Relaxed structures: amorphous SiO2/HfO2 with an oxide layer of 75% Sc and 25% Cs

Each slab has the added oxide between SiO2 below and HfO2 above. Learned potentials melted, quenched and relaxed it. DFT then relaxed only its middle, for up to 12 steps.

A slab (Cs2Hf24O106Sc6Si24), relaxed in r2SCAN:
162
Lattice="10.5 0 0 0 10.5 0 0 0 29" pbc="T T F"
O 7.487 4.775 5.081
O 4.785 4.361 5.19
O 6.222 2.207 5.353
O 2.153 3.563 5.55
O 9.976 4.324 5.514
O 9.567 6.902 5.546
Si 6.265 3.812 5.639
O 0.274 1.742 5.84
Si 8.825 5.439 5.844
O 1.538 8.068 5.766
O 9.984 9.557 5.935
O 6.051 10.086 5.913
O 8.296 1.01 6.006
Si 0.625 3.317 6.084
Si 3.409 4.463 6.073
O 2.889 5.972 6.095
O 4.306 8.141 6.17
Si 6.728 1.001 6.337
Si 10.488 8.053 6.284
Si 9.77 0.587 6.427
Si 2.859 7.511 6.534
Si 5.507 8.925 6.916
O 6.395 3.799 7.26
O 8.242 5.737 7.33
O 6.797 7.999 7.354
O 0.604 3.731 7.638
O 3.838 4.085 7.607
O 0.049 7.833 7.936
O 9.853 0.628 8.034
O 6.477 1.127 7.965
Si 7.15 6.618 8.147
O 2.609 7.785 8.118
O 4.895 9.647 8.234
Si 5.287 4.387 8.269
O 5.663 5.964 8.335
Si 1.266 8.149 8.961
Si 5.783 0.19 9.108
Si 0.612 3.394 9.229
Si 0.279 0.578 9.359
O 1.263 1.892 9.389
O 1.15 9.713 9.43
O 5.52 3.612 9.623
O 7.772 6.907 9.599
O 9.636 3.226 9.904
O 1.274 4.624 10.049
O 6.908 10.117 10.194
O 1.176 7.262 10.292
O 4.794 0.594 10.385
O 9.722 0.708 10.6
O 7.505 2.375 10.978
Si 6.397 3.564 10.961
Si 0.774 5.851 11.025
Si 8.08 6.256 11.047
Si 9.13 2.181 11.059
O 9.642 5.888 11.15
O 7.154 4.947 11.254
Si 5.851 10.364 11.46
O 5.187 3.304 11.997
O 7.699 7.321 12.199
O 5.597 8.948 12.178
O 1.406 5.844 12.479
O 9.693 2.357 12.554
O 6.036 0.91 12.697
Cs 10.428 8.844 13.025
Si 5.094 2.164 13.114
Si 6.488 7.929 13.134
O 3.627 1.573 13.447
O 5.454 6.812 13.653
O 1.642 3.206 14.075
O 7.207 8.746 14.32
O 5.664 3.059 14.377
Sc 1.5 5.34 14.393
Hf 10.209 2.436 14.486
Si 2.584 2.022 14.631
O 8.216 2.895 14.885
O 10.128 4.506 14.863
O 1.437 0.922 15.03
Sc 5.345 5.472 15.03
O 9.496 0.421 15.321
Si 6.759 2.405 15.417
O 3.365 5.223 15.403
O 1.068 7.002 15.383
O 7.447 5.945 15.489
O 6.535 0.874 15.563
Cs 3.995 9.337 15.654
Sc 7.767 9.866 15.849
O 3.476 2.349 15.906
Hf 8.602 4.546 16.193
O 10.358 2.571 16.701
O 6.679 3.43 16.667
O 5.157 6.522 16.802
Hf 0.225 0.51 16.898
O 8.95 8.216 16.96
Sc 0.323 7.306 17.085
Hf 7.011 7.246 17.214
O 6.516 9.129 17.254
Sc 3.4 5.627 17.381
O 10.03 5.352 17.62
O 0.997 9.257 17.706
O 4.859 0.925 17.861
Hf 3.54 2.466 17.855
O 7.64 5.365 17.947
O 2.141 4.052 17.998
O 1.798 1.336 18.094
O 9.108 0.385 18.226
O 4.642 4.143 18.314
O 2.276 7.025 18.311
Hf 0.282 3.605 18.467
O 8.624 3.128 18.655
Hf 6.562 3.789 18.732
Sc 8.82 8.975 19.089
O 7.592 7.46 19.212
O 10.261 7.479 19.422
Hf 1.619 8.425 19.538
Hf 5.28 0.449 19.636
Hf 8.855 5.856 19.591
O 6.585 2.026 19.724
Hf 8.597 1.514 19.861
O 3.67 1.885 19.943
O 0.095 2.108 19.937
Hf 1.824 1.146 20.114
O 3.258 9.806 20.079
O 7.239 10.158 20.136
O 10.449 4.728 20.184
O 0.326 9.963 20.221
O 7.17 4.833 20.292
O 1.81 3.068 21.825
O 5.312 3.065 21.823
O 8.807 3.067 21.822
O 1.814 8.318 21.829
O 5.308 8.316 21.823
O 8.809 8.316 21.826
O 1.81 0.346 22.021
O 5.308 0.345 22.022
O 8.809 0.343 22.019
O 1.811 5.596 22.02
O 5.31 5.594 22.017
O 8.81 5.595 22.02
Hf 0.059 4.483 22.307
Hf 3.56 4.482 22.306
Hf 7.059 4.482 22.306
Hf 0.059 9.733 22.31
Hf 3.559 9.731 22.311
Hf 7.058 9.732 22.308
Hf 1.81 1.819 23.41
Hf 5.309 1.819 23.41
Hf 8.808 1.82 23.407
Hf 1.812 7.067 23.412
Hf 5.31 7.068 23.408
Hf 8.81 7.068 23.411
O 0.059 0.674 23.834
O 3.558 0.672 23.836
O 7.06 0.673 23.832
O 0.057 3.115 23.781
O 3.561 3.114 23.781
O 7.06 3.116 23.784
O 0.061 5.922 23.834
O 3.561 5.921 23.832
O 7.06 5.923 23.832
O 0.059 8.364 23.785
O 3.563 8.363 23.787
O 7.057 8.365 23.782

A slab (Cs2Hf24O106Sc6Si24), relaxed in r2SCAN:
162
Lattice="10.5 0 0 0 10.5 0 0 0 29" pbc="T T F"
O 8.751 1.072 5.167
O 0.899 1.515 5.283
O 9.747 3.645 5.374
O 7.981 8.925 5.444
O 6.188 0.344 5.644
O 3.649 1.097 5.698
O 9.071 6.394 5.65
Si 9.928 2.061 5.754
Si 7.746 10.481 5.884
O 7.373 4.471 6.023
Si 8.949 4.845 6.155
Si 2.13 1.106 6.282
Si 8.864 7.868 6.325
O 10.311 8.581 6.404
Si 5.07 1.144 6.497
O 5.533 2.681 6.663
O 1.906 10.106 6.858
Si 6.373 3.944 7.173
O 9.815 1.931 7.383
O 2.064 2.247 7.415
O 8.029 0.079 7.489
O 5.334 5.141 7.514
Si 0.784 9.171 7.542
O 9.45 4.824 7.713
O 8.181 7.773 7.81
O 4.922 0.519 7.997
O 1.421 7.861 8.227
Si 9.256 0.728 8.322
O 7.304 3.575 8.467
O 10.433 10.126 8.554
O 3.167 4.187 8.664
Si 4.35 5.271 8.783
Si 2.384 2.801 8.878
O 3.718 6.763 8.862
Si 8.544 4.462 9.005
Si 2.3 7.325 9.437
Si 7.947 7.418 9.368
Si 4.717 0.873 9.597
O 3.338 1.745 9.678
O 8.129 5.848 9.655
O 8.862 1.042 9.843
O 1.14 3.075 9.825
O 6.446 7.628 9.927
O 9.194 3.659 10.203
O 5.16 5.251 10.191
O 1.593 6.162 10.308
O 8.984 8.225 10.28
O 4.637 9.923 10.258
O 2.371 8.648 10.353
O 5.786 1.692 10.548
Si 5.606 6.653 10.926
Si 0.061 3.382 10.967
Si 3.679 9.029 11.199
Si 9.245 0.873 11.42
O 4.43 7.605 11.465
O 10.347 2.024 11.832
Si 9.403 8.377 11.85
Si 1.157 6.1 11.887
O 9.869 9.962 11.901
O 0.429 4.598 11.956
Si 6.386 1.865 12.081
O 7.876 1.207 12.191
O 0.095 7.308 12.164
O 6.364 6.103 12.252
O 6.561 3.464 12.435
O 3.339 9.784 12.536
O 8.236 8.146 12.904
O 2.317 6.066 12.954
Si 6.14 4.821 13.239
O 5.556 1.167 13.271
Cs 2.819 2.349 13.317
Sc 4.767 9.739 13.9
O 4.704 4.657 13.966
O 4.921 7.758 14.299
Sc 7.035 7.773 14.418
O 7.063 5.225 14.546
Sc 3.511 6.361 14.564
O 6.614 9.711 14.765
Cs 9.953 4.728 14.928
O 3.651 0.011 15.308
Sc 6.718 1.079 15.399
O 1.829 6.657 15.743
O 5.097 2.449 15.849
O 8.649 0.72 15.897
O 8.463 7.827 15.861
O 1.235 9.417 16.003
Sc 9.674 9.546 15.953
Hf 5.942 4.275 16.102
O 7.599 3.053 16.335
O 4.629 5.864 16.334
Si 2.719 9.873 16.409
O 3.376 8.652 17.297
Hf 1.25 7.268 17.463
O 2.743 0.536 17.63
O 6.507 0.748 17.591
O 10.243 3.158 17.644
O 6.805 5.771 17.621
Sc 4.646 1.865 17.727
Hf 8.509 1.88 17.735
O 10.07 5.995 17.691
O 6.45 8.35 17.723
O 9.964 8.529 17.668
O 10.241 0.617 17.823
Hf 4.833 7.064 17.948
Hf 8.284 7.307 17.884
O 2.97 3.157 18.018
O 5.564 3.536 18.199
O 2.896 6.305 18.168
Hf 1.283 2.04 18.33
O 8.27 3.413 19.206
Hf 10.022 4.63 19.22
O 1.4 8.694 19.2
Hf 6.51 9.856 19.178
Hf 2.827 4.735 19.342
Hf 6.713 4.652 19.334
Hf 10.075 9.773 19.318
O 8.258 8.699 19.423
Hf 3.11 9.731 19.352
O 4.742 8.6 19.532
O 4.713 0.718 19.637
O 8.28 0.703 19.62
O 1.169 3.435 19.74
O 4.839 5.752 19.672
O 8.331 5.982 19.724
O 1.322 0.683 19.834
O 1.159 5.897 19.794
O 3.016 4.778 21.407
O 6.517 4.78 21.405
O 10.024 4.786 21.41
O 3.018 10.03 21.402
O 6.522 10.029 21.403
O 10.016 10.035 21.404
O 3.019 2.056 21.599
O 6.521 2.056 21.598
O 10.019 2.063 21.596
O 3.019 7.305 21.601
O 6.521 7.306 21.599
O 10.021 7.311 21.598
Hf 1.267 0.945 21.885
Hf 4.769 0.943 21.886
Hf 8.271 0.943 21.888
Hf 1.269 6.193 21.893
Hf 4.769 6.192 21.89
Hf 8.271 6.194 21.889
Hf 3.018 3.527 22.99
Hf 6.52 3.527 22.988
Hf 10.02 3.529 22.99
Hf 3.02 8.779 22.987
Hf 6.521 8.778 22.988
Hf 10.02 8.781 22.988
O 1.267 2.379 23.414
O 4.77 2.379 23.413
O 8.271 2.38 23.416
O 1.27 4.822 23.369
O 4.768 4.82 23.363
O 8.267 4.821 23.36
O 1.27 7.633 23.417
O 4.77 7.63 23.413
O 8.271 7.63 23.416
O 1.268 10.073 23.357
O 4.769 10.071 23.359
O 8.268 10.072 23.363

A slab (Cs2Hf24O106Sc6Si24), relaxed in r2SCAN:
162
Lattice="10.5 0 0 0 10.5 0 0 0 30" pbc="T T F"
O 8.5 3.417 5.254
O 6.526 1.433 5.773
Si 7.221 2.867 6.174
O 3.839 0.305 6.342
O 5.876 3.805 6.387
Si 9.366 3.855 6.644
Si 5.399 0.698 6.739
O 9.153 5.465 6.796
O 0.466 3.497 6.864
O 6.089 9.77 7.007
O 1.533 9.385 7.194
Si 2.679 0.043 7.49
O 8.234 2.994 7.526
O 3.312 3.668 7.487
O 7.688 7.738 7.584
O 1.906 1.447 7.722
Si 4.943 3.433 7.698
Si 1.785 3.06 7.789
O 5.182 1.82 7.929
Si 8.811 6.591 7.917
O 10.291 7.312 8.109
Si 6.584 8.789 8.174
Si 1.046 8.331 8.372
O 2.461 7.602 8.816
O 5.242 8.067 8.797
O 3.459 9.999 8.836
O 5.672 4.279 8.877
O 8.081 5.749 9.115
O 7.314 9.8 9.223
O 1.367 3.552 9.285
Si 3.756 8.474 9.368
O 0.505 9.265 9.586
Si 6.779 5.02 9.784
O 5.9 6.016 10.746
O 7.42 3.965 10.82
Si 7.705 9.984 10.775
Si 1.029 3.413 10.873
O 3.91 8.431 10.963
O 7.936 1.055 11.121
Si 0.096 8.926 11.141
O 10.31 2.353 11.164
O 9.017 9.167 11.196
O 0.64 4.87 11.422
O 6.537 9.175 11.528
O 2.385 2.975 11.637
O 0.345 7.398 11.634
Si 5.096 8.758 12.043
Si 9.024 1.847 12.054
O 8.829 5.736 12.216
O 0.886 9.919 12.174
Si 7.851 4.459 12.311
Si 5.401 5.797 12.283
O 4.067 4.884 12.423
Si 10.429 5.976 12.369
O 4.566 2.218 12.811
Si 3.459 3.389 12.778
O 8.479 3.115 12.92
O 5.221 7.322 12.861
O 4.564 9.985 12.892
O 6.556 5.019 13.119
O 9.42 0.778 13.193
Si 0.356 0.159 13.55
Si 4.865 0.875 13.737
Cs 2.487 7.768 13.811
O 0.319 5.901 13.912
O 1.285 1.378 14.04
O 2.719 3.578 14.234
O 6.352 0.921 14.321
O 0.234 9.53 14.672
O 3.746 0.771 14.859
Si 1.694 2.575 15.058
O 0.356 3.417 15.485
Sc 0.245 5.591 15.961
Cs 6.688 7.874 16.008
Sc 6.47 1.646 16.182
O 5.304 3.129 16.262
O 0.415 7.543 16.322
O 3.571 8.573 16.281
Si 0.163 9.138 16.286
O 2.348 2.237 16.5
Sc 3.326 0.111 16.608
O 9.185 9.559 16.81
Sc 3.711 3.873 16.943
O 1.326 10.022 17.017
O 9.192 4.795 17.11
O 5.431 0.245 17.209
O 8.282 1.704 17.235
Sc 9.989 2.766 17.23
O 1.908 5.404 17.254
O 4.703 5.72 17.435
Hf 3.186 7.188 17.576
Hf 8.784 0.078 18.516
O 0.012 1.32 18.638
O 3.329 0.547 18.847
O 3.671 3.493 18.924
O 4.495 8.272 18.855
O 6.883 3.82 19.034
O 10.456 3.769 19.031
Hf 8.627 5.003 19.044
O 1.925 7.981 18.955
Hf 5.158 10.189 19.114
O 7.122 9.528 19.155
Sc 1.465 10.287 19.176
O 7.19 6.421 19.256
O 10.165 9.4 19.327
Hf 5.284 5.218 19.422
O 3.35 5.954 19.497
O 10.111 6.291 19.53
Hf 1.462 5.259 19.575
O 5.363 1.361 20.326
O 8.536 1.376 20.3
Hf 3.456 2.31 20.48
Hf 10.435 2.38 20.526
O 1.646 1.332 20.649
Hf 6.953 2.607 20.641
Hf 3.369 7.68 20.64
Hf 0.102 7.934 20.62
Hf 6.812 7.969 20.576
O 5.253 6.607 20.901
O 1.694 3.809 20.977
O 8.688 3.928 20.985
O 5.169 3.83 21.055
O 1.612 6.542 21.119
O 8.667 8.505 21.148
O 1.778 9.17 21.084
O 5.148 9.191 21.068
O 3.434 2.668 22.715
O 6.93 2.672 22.718
O 10.436 2.676 22.713
O 3.436 7.92 22.706
O 6.935 7.923 22.71
O 10.435 7.925 22.714
O 3.435 5.194 22.902
O 6.936 5.198 22.905
O 10.434 5.202 22.911
O 3.437 10.447 22.908
O 6.937 10.451 22.903
O 10.436 10.452 22.9
Hf 1.682 4.083 23.197
Hf 5.185 4.079 23.196
Hf 8.686 4.086 23.198
Hf 1.685 9.334 23.192
Hf 5.187 9.333 23.192
Hf 8.687 9.335 23.193
Hf 3.436 1.417 24.299
Hf 6.936 1.417 24.298
Hf 10.437 1.419 24.295
Hf 3.436 6.667 24.29
Hf 6.936 6.67 24.293
Hf 10.436 6.672 24.299
O 1.684 0.269 24.721
O 5.189 0.27 24.72
O 8.687 0.269 24.721
O 1.682 2.711 24.671
O 5.181 2.712 24.675
O 8.688 2.71 24.669
O 1.688 5.521 24.722
O 5.185 5.521 24.716
O 8.683 5.522 24.727
O 1.688 7.962 24.665
O 5.185 7.962 24.664
O 8.685 7.964 24.666

A slab (Cs2Hf24O106Sc6Si24), relaxed in r2SCAN:
162
Lattice="10.5 0 0 0 10.5 0 0 0 29" pbc="T T F"
O 1.021 2.878 5.194
O 8.848 3.365 5.174
O 9.662 0.844 5.324
O 8.934 8.699 5.321
O 3.728 3.622 5.359
O 1.872 5.429 5.381
O 8.555 5.945 5.404
O 5.6 1.878 5.662
Si 10.038 2.383 5.714
O 6.349 4.383 5.656
Si 2.183 3.877 5.789
Si 7.954 4.515 5.92
O 3.03 7.819 6.008
Si 5.149 3.364 6.108
Si 9.135 7.288 6.123
Si 8.817 10.15 6.056
O 4.617 9.996 6.176
O 7.244 10.468 6.173
Si 1.817 6.752 6.336
O 0.26 7.228 6.301
Si 5.798 0.552 6.553
Si 4.233 8.568 6.843
O 5.679 7.827 7.038
O 10.024 2.492 7.342
O 2.139 3.711 7.41
O 8.171 4.303 7.535
O 8.223 7.359 7.482
O 9.385 9.998 7.557
O 4.959 3.397 7.735
O 2.187 6.271 7.847
O 5.723 0.973 8.135
Si 6.803 7.678 8.207
Si 9.48 3.697 8.284
O 0.044 4.913 8.386
Si 1.66 4.864 8.443
O 3.749 8.803 8.357
O 1.15 9.013 8.355
Si 10.202 9.527 8.839
Si 5.397 2.362 8.899
O 6.219 6.465 9.141
O 6.888 8.963 9.187
Si 2.467 8.848 9.274
O 9.314 8.501 9.748
O 6.658 2.94 9.764
O 9.412 3.093 9.765
O 2.227 4.583 9.916
O 10.496 0.183 9.984
O 4.218 2.198 10.005
O 2.315 7.563 10.241
O 2.786 10.121 10.209
Si 7.872 8.795 10.502
Si 6.097 6.54 10.759
O 7.407 7.368 11.223
Si 6.707 3.576 11.258
O 6.101 5.048 11.331
O 4.694 7.14 11.341
Si 9.637 3.105 11.362
Si 1.992 4.464 11.51
Si 10.491 0.218 11.636
Si 4.187 2.266 11.623
Si 3.109 7.297 11.627
O 7.702 9.869 11.649
O 0.436 4.026 11.779
Si 2.806 10.241 11.804
O 8.188 3.641 11.912
O 9.739 1.634 11.998
O 3.025 3.321 12.069
O 1.498 0.553 12.23
O 5.661 2.71 12.181
O 2.385 5.921 12.194
O 3.992 0.773 12.259
O 10.142 9.372 12.398
O 2.951 8.735 12.451
Sc 8.452 9.014 13.438
O 7.062 7.637 14.206
Cs 7.541 2.34 14.62
O 3.346 7.215 14.748
O 9.835 7.825 14.908
O 8.665 10.293 14.9
O 8.996 4.841 15.052
Sc 1.465 7.27 15.144
Sc 5.286 7.355 15.15
Cs 3.498 0.405 15.313
Sc 8.258 6.601 15.489
O 6.266 5.929 16.224
Sc 9.737 9.421 16.21
O 1.362 8.893 16.344
O 5.473 8.893 16.349
O 1.114 5.747 16.431
Sc 10.007 4.381 16.58
O 0.425 2.563 16.69
O 8.369 8.453 17.344
O 8.7 5.973 17.52
O 5.262 0.639 17.913
Hf 6.51 9.304 17.899
O 7.838 0.514 18.035
O 8.053 3.545 17.985
O 5.458 3.666 17.95
Hf 6.71 5.34 18.029
O 2.482 0.48 18.136
O 2.746 3.892 18.093
O 3.125 7.368 18.175
Hf 1.433 2.3 18.313
Hf 1.776 5.764 18.334
Hf 1.671 9.013 18.323
O 10.425 9.988 18.379
Hf 6.547 2.076 18.513
O 0.276 4.432 18.743
O 6.451 7.337 18.672
O 0.426 7.34 18.88
Hf 8.885 7.344 19.079
Hf 4.002 0.43 19.596
Hf 9.129 0.361 19.58
O 10.398 2.004 19.588
Hf 4.109 3.832 19.626
O 5.236 9.253 19.605
Hf 9.19 3.736 19.668
O 5.321 5.474 19.68
Hf 4.491 7.345 19.701
O 5.246 2.099 20.024
O 8.179 5.556 19.997
O 8.184 9.086 20.021
O 7.914 2.085 20.121
O 2.728 2.166 20.103
O 2.811 5.585 20.126
O 2.728 9.189 20.098
O 9.201 0.355 21.734
O 9.202 3.85 21.738
O 9.202 7.355 21.736
O 3.954 0.358 21.753
O 3.952 3.856 21.753
O 3.955 7.352 21.752
O 1.426 0.354 21.941
O 6.673 0.351 21.937
O 1.428 3.85 21.943
O 6.673 3.852 21.931
O 1.429 7.355 21.942
O 6.674 7.351 21.928
Hf 2.544 2.102 22.239
Hf 7.791 2.102 22.216
Hf 2.545 5.603 22.236
Hf 7.792 5.601 22.216
Hf 2.543 9.105 22.235
Hf 7.79 9.101 22.215
Hf 5.209 0.35 23.335
Hf 10.45 0.351 23.324
Hf 10.454 3.849 23.326
Hf 5.21 3.851 23.332
Hf 5.211 7.349 23.331
Hf 10.453 7.353 23.323
O 3.915 2.106 23.712
O 6.358 2.103 23.749
O 9.159 2.101 23.691
O 3.914 5.603 23.712
O 6.358 5.602 23.747
O 9.16 5.603 23.69
O 3.914 9.105 23.707
O 6.357 9.096 23.749
O 9.158 9.107 23.689
O 1.101 2.099 23.76
O 1.1 5.602 23.753
O 1.099 9.102 23.756

A slab (Cs2Hf24O106Sc6Si24), relaxed in r2SCAN:
162
Lattice="10.5 0 0 0 10.5 0 0 0 29" pbc="T T F"
O 0.058 4.29 5.117
O 0.013 8.662 5.109
O 9.067 2.102 5.225
O 8.322 10.027 5.188
O 1.52 6.485 5.36
O 8.272 7.332 5.383
O 2.578 8.879 5.449
O 6.614 1.457 5.506
O 2.605 4.09 5.482
O 8.034 4.657 5.579
Si 9.26 3.594 5.786
Si 1.286 8.006 5.837
Si 9.034 8.709 5.758
Si 8.101 0.973 5.861
Si 1.323 4.971 5.856
O 4.821 10.1 5.872
O 4.25 2.17 5.966
O 4.728 7.453 6.003
O 4.949 4.838 6.304
Si 3.943 8.838 6.299
Si 5.319 1.043 6.362
Si 3.852 3.66 6.394
Si 8.076 6.075 6.386
Si 5.199 6.271 7.009
O 6.773 6.34 7.27
O 9.481 3.463 7.403
O 1.049 8.034 7.45
O 9.126 8.83 7.383
O 8.233 0.871 7.484
O 1.112 4.947 7.485
O 9.29 6.03 7.468
O 3.565 8.89 7.878
O 5.707 0.946 7.952
O 3.523 3.583 7.954
Si 10.117 4.784 8.107
Si 10.39 8.672 8.385
O 4.507 6.543 8.456
Si 7.152 0.854 8.703
O 1.491 1.993 8.731
O 0.293 10.175 8.73
Si 3.96 7.907 9.046
Si 2.709 2.965 9.281
O 7.516 10.008 9.585
Si 0.963 0.757 9.691
O 9.915 5.054 9.665
O 10.335 7.729 9.653
O 7.035 1.775 10.06
O 2.181 4.263 10.131
O 3.554 2.099 10.358
O 2.179 0.11 10.514
Si 10.041 6.435 10.59
O 4.024 8.104 10.564
O 10.348 1.298 10.745
Si 6.941 0.321 10.928
O 5.398 10.309 10.852
Cs 5.42 4.186 11.261
O 8.711 6.81 11.37
O 0.875 6.125 11.463
Si 1.509 4.62 11.613
Si 3.106 0.981 11.678
Si 4.709 9.162 11.764
O 0.252 3.624 11.908
Si 0.208 2.021 12.163
O 7.586 0.235 12.348
O 3.478 9.916 12.424
O 1.795 1.683 12.532
O 5.784 8.273 12.518
O 4.334 1.698 12.627
O 2.556 4.514 12.813
Hf 7.645 7.416 12.93
O 6.847 5.623 13.129
O 9.753 1.673 13.37
Hf 7.92 1.241 14.121
Si 4.556 1.58 14.245
O 8.762 8.209 14.199
Sc 2.328 3.135 14.318
O 7.279 3.154 14.37
Si 7.418 4.79 14.419
O 8.945 5.234 14.516
O 5.886 0.808 14.702
O 4.445 3.182 14.7
Cs 3.232 7.027 14.765
O 3.177 1.055 14.908
O 1.312 9.483 15.218
O 8.357 0.131 15.598
O 1.238 4.058 15.579
O 6.363 5.277 15.564
Sc 9.995 9.015 15.705
Sc 9.975 5.346 16.205
Hf 5.511 3.628 16.501
O 0.216 7.188 16.465
O 6.262 8.453 16.537
Hf 2.453 10.418 16.5
Sc 6.523 10.334 16.761
O 1.538 1.534 17.14
O 6.517 2.131 17.293
O 3.789 2.975 17.335
O 8.335 5.331 17.358
Sc 6.559 6.717 17.435
O 4.326 0.073 17.458
Sc 1.814 3.781 17.57
O 2.791 5.599 17.564
O 10.277 9.801 17.619
O 5.467 5.029 17.868
O 2.549 8.713 17.873
O 0.296 5.055 18.136
Hf 1.416 6.986 18.212
O 9.56 2.354 18.262
O 7.728 10.412 18.459
Hf 0.391 0.959 18.736
O 7.907 7.338 18.794
Hf 7.783 2.069 18.894
O 4.898 7.244 18.913
Hf 4.032 1.807 19.018
Hf 9.051 8.966 19.2
Hf 4.195 9.078 19.181
Hf 4.018 5.276 19.264
Hf 9.021 5.583 19.265
O 10.361 7.293 19.494
O 2.345 0.788 19.555
O 2.405 3.603 19.586
O 5.278 0.29 19.744
O 5.044 3.34 19.753
O 7.672 3.888 19.849
O 2.389 6.496 20.001
O 0.005 10.076 20.091
O 8.102 1.278 20.727
O 0.219 1.868 20.85
O 3.164 9.226 20.903
O 10.435 4.979 20.983
O 8.219 6.082 21.109
O 4.802 5.296 21.225
O 8.391 8.912 21.165
O 5.706 8.67 21.306
Hf 1.595 0.119 21.506
Hf 1.31 3.465 21.471
Hf 6.294 3.777 21.492
Hf 6.736 0.016 21.574
O 5.599 1.855 21.646
Hf 1.201 6.726 21.728
O 0.743 8.695 21.842
O 2.622 2.015 21.998
Hf 6.873 7.199 22.253
Hf 9.293 1.701 22.416
O 7.927 3.196 22.538
O 2.237 4.921 22.477
Hf 9.082 5.009 22.634
Hf 4.081 8.836 22.709
O 6.804 5.272 22.94
O 2.785 7.249 22.935
Hf 9.466 8.979 22.875
O 0.114 0.251 23.027
Hf 4.092 5.509 23.04
O 8.116 0.157 23.082
Hf 4.208 1.606 23.079
O 10.389 3.389 23.059
O 10.165 6.669 23.119
O 2.886 10.398 23.239
O 5.4 10.417 23.2
O 5.17 7.222 23.473
O 4.539 3.556 23.554
O 7.932 7.957 23.646

A slab (Cs2Hf24O106Sc6Si24), relaxed in r2SCAN:
162
Lattice="10.5 0 0 0 10.5 0 0 0 29" pbc="T T F"
O 4.976 3.59 5.207
O 7.311 4.863 5.259
O 5.118 6.359 5.268
O 6.064 8.851 5.319
O 5.819 0.955 5.409
O 8.28 0.032 5.54
O 8.697 2.614 5.513
O 0.345 1.408 5.586
O 3.318 1.573 5.686
Si 5.746 4.946 5.724
O 3.46 8.271 5.923
Si 6.719 10.214 5.944
Si 4.845 2.131 5.959
O 9.864 5.05 6.017
Si 5.002 7.804 5.997
Si 9.296 1.217 6.089
Si 8.514 4.124 6.071
Si 1.825 1.175 6.263
O 1.703 10.051 6.269
O 1.164 7.209 6.474
Si 2.095 8.552 6.749
Si 0.31 5.913 7.048
O 5.679 4.941 7.356
O 5.481 2.404 7.469
O 1.847 2.175 7.552
O 7.958 3.794 7.568
O 5.318 7.782 7.597
O 6.62 9.999 7.582
O 9.252 0.925 7.719
O 1.253 4.799 7.781
Si 6.4 3.652 8.04
O 9.771 6.56 8.074
O 2.117 8.838 8.348
Si 1.799 3.466 8.53
Si 5.643 9.071 8.53
O 8.858 8.914 8.748
O 4.357 10.012 8.848
Si 9.022 0.034 9.064
Si 9.373 7.479 9.315
O 3.138 3.904 9.367
Si 2.864 9.774 9.419
O 0.756 2.867 9.65
O 6.507 3.619 9.615
O 2.317 0.725 9.815
O 10.316 0.317 9.972
O 7.762 0.516 10.004
O 6.053 8.448 9.969
O 8.235 6.605 10.074
Si 0.932 1.418 10.41
O 0.071 7.706 10.389
O 3.484 6.208 10.664
O 2.827 8.9 10.76
Si 3.366 4.572 10.86
Si 6.356 3.67 11.196
O 4.803 4.028 11.485
Si 3.106 7.52 11.531
Si 7.367 0.705 11.574
Si 8.034 6.29 11.645
Si 5.957 8.486 11.593
O 6.69 2.184 11.785
O 7.278 4.859 11.842
O 2.275 4.248 11.944
O 1.053 1.611 11.973
Si 0.151 7.576 12.014
O 6.237 10.054 11.958
O 7.054 7.468 12.203
O 4.534 7.97 12.265
O 9.497 6.434 12.395
O 1.721 7.234 12.363
O 8.588 0.491 12.584
Cs 3.756 0.951 12.724
O 10.212 8.931 12.74
Sc 0.975 3.284 13.119
O 9.611 3.7 13.082
Si 9.27 9.935 13.633
Cs 5.153 5.5 14.379
O 8.135 9.178 14.481
Sc 9.297 4.757 14.619
O 10.241 0.183 14.693
O 2.019 2.63 14.844
O 0.811 4.97 14.844
O 7.978 6.186 15.19
O 2.388 8.176 15.167
O 4.997 2.65 15.354
O 10.377 7.676 15.767
Sc 1.533 6.533 15.936
O 3.155 10.338 15.867
O 9.477 3.163 15.967
Hf 0.971 9.523 16.009
Hf 3.31 1.763 16.099
Hf 8.292 7.892 16.051
Sc 0.893 3.534 16.346
Hf 4.076 8.531 16.477
Sc 9.284 1.17 16.611
O 6.155 8.504 16.651
O 3.684 6.624 16.811
O 0.832 0.996 16.91
Hf 6.079 2.915 17.01
O 9.575 9.616 17.1
O 5.842 4.791 17.317
O 7.393 1.434 17.375
O 1.123 5.237 17.458
O 4.707 1.606 17.615
O 2.38 2.654 17.677
O 1.587 8.716 17.787
O 8.198 7.667 18.134
O 4.293 8.987 18.377
O 9.486 1.741 18.619
Sc 4.664 5.84 18.553
Hf 6.435 8.764 18.785
Hf 0.974 1.544 18.905
Hf 9.769 8.676 18.978
O 3.506 4.262 19.179
Hf 4.01 2.258 19.321
Hf 1.692 5.318 19.335
O 2.819 0.599 19.392
Hf 7.638 1.338 19.445
O 6.047 2.854 19.427
O 8.182 9.894 19.4
O 2.998 6.884 19.497
Hf 2.605 8.886 19.504
O 5.911 0.097 19.747
O 0.422 7.067 19.726
O 5.866 7.099 19.662
O 0.549 10.179 19.747
O 0.884 3.431 19.764
O 4.335 1.723 21.376
O 9.586 1.719 21.376
O 4.337 5.216 21.371
O 9.585 5.221 21.371
O 4.335 8.732 21.369
O 9.583 8.731 21.367
O 1.61 1.721 21.575
O 6.861 1.718 21.565
O 1.607 5.218 21.568
O 6.859 5.214 21.572
O 1.608 8.723 21.565
O 6.857 8.718 21.568
Hf 0.494 3.468 21.863
Hf 5.742 3.465 21.862
Hf 0.495 6.971 21.855
Hf 5.748 6.966 21.858
Hf 0.492 10.471 21.86
Hf 5.742 10.469 21.857
Hf 3.079 1.72 22.962
Hf 8.325 1.716 22.958
Hf 3.08 5.218 22.954
Hf 8.33 5.215 22.957
Hf 3.079 8.723 22.952
Hf 8.33 8.72 22.954
O 4.37 3.47 23.335
O 9.618 3.47 23.331
O 4.372 6.972 23.324
O 9.622 6.972 23.324
O 4.368 10.471 23.331
O 9.617 10.468 23.332
O 1.929 3.472 23.389
O 7.178 3.464 23.387
O 1.933 6.971 23.377
O 7.183 6.966 23.383
O 1.926 10.468 23.386
O 7.175 10.469 23.383
